Relaxed surfaces of TeSr2 (R-3m)

Miller indices refer to the conventional cell with roughly a = 4.5 Å, c = 22.5 Å. A slab's termination, or an adsorbate's site, needn't be the most stable one. Unless it was free, the lattice is the bulk crystal's, which may come from another functional.

A (0001) slab (4 Sr and 2 Te atoms), relaxed in r2SCAN+rVV10:
6
Lattice="4.5477 0 0 -2.2739 3.9384 0 0 0 26.9526" pbc="T T F"
Sr 0 0 7.652
Te 0 2.626 9.692
Sr 2.274 1.313 11.699
Sr 0 2.626 15.254
Te 2.274 1.313 17.261
Sr 0 0 19.301

A (1 0 -1 10) slab (16 Sr and 8 Te atoms), relaxed in r2SCAN+rVV10:
24
Lattice="4.5477 0 0 0 15.1346 0 0 0 31.3" pbc="T T F"
Sr 0 8.517 7.873
Te 2.274 6.297 8.697
Sr 2.274 11.853 9.585
Sr 0 4.3 9.951
Te 0 9.759 10.85
Sr 0 0.249 11.583
Sr 2.274 7.589 11.838
Te 2.274 13.222 12.629
Sr 2.274 3.615 13.602
Sr 0 11.104 13.827
Te 0 1.46 14.655
Sr 0 7.046 15.569
Sr 2.274 14.444 15.731
Te 2.274 4.895 16.645
Sr 2.274 10.386 17.473
Sr 0 2.74 17.698
Te 0 8.267 18.671
Sr 0 13.901 19.462
Sr 2.274 6.106 19.717
Te 2.274 11.731 20.449
Sr 2.274 2.055 21.349
Sr 0 9.637 21.715
Te 0 0.058 22.603
Sr 2.274 12.973 23.427

A (10-14) slab (10 Sr and 5 Te atoms), relaxed in r2SCAN+rVV10:
15
Lattice="4.5477 0 0 0 9.1807 0 0 0 28.4691" pbc="T T F"
Te 2.274 2.441 7.641
Sr 0 4.814 7.787
Sr 0 0.073 7.953
Sr 2.274 7.08 10.938
Sr 2.274 2.273 11.022
Te 0 4.669 11.034
Sr 0 0.158 14.134
Te 2.274 6.928 14.235
Sr 0 4.517 14.336
Te 0 0.007 17.435
Sr 2.274 2.403 17.447
Sr 2.274 6.775 17.531
Sr 0 4.602 20.516
Sr 0 9.042 20.682
Te 2.274 2.234 20.828

A (10-17) slab (12 Sr and 6 Te atoms), relaxed in r2SCAN+rVV10:
18
Lattice="4.5477 0 0 -2.2739 11.881 0 0 0 29.3282" pbc="T T F"
Sr 0 10.817 7.808
Te 2.274 8.492 8.303
Sr 0 6.321 9.24
Sr 0 2.034 10.17
Te 0 11.609 10.946
Sr 2.274 9.283 11.594
Sr 2.274 5.023 12.705
Te 0 2.727 13.415
Sr 2.274 0.448 14.171
Sr 0 8.083 15.157
Te 2.274 5.803 15.914
Sr 0 3.508 16.623
Sr 2.274 11.129 17.734
Te 0 8.803 18.382
Sr 2.274 6.496 19.158
Sr 2.274 2.21 20.089
Te 0 0.038 21.025
Sr 0 9.595 21.52
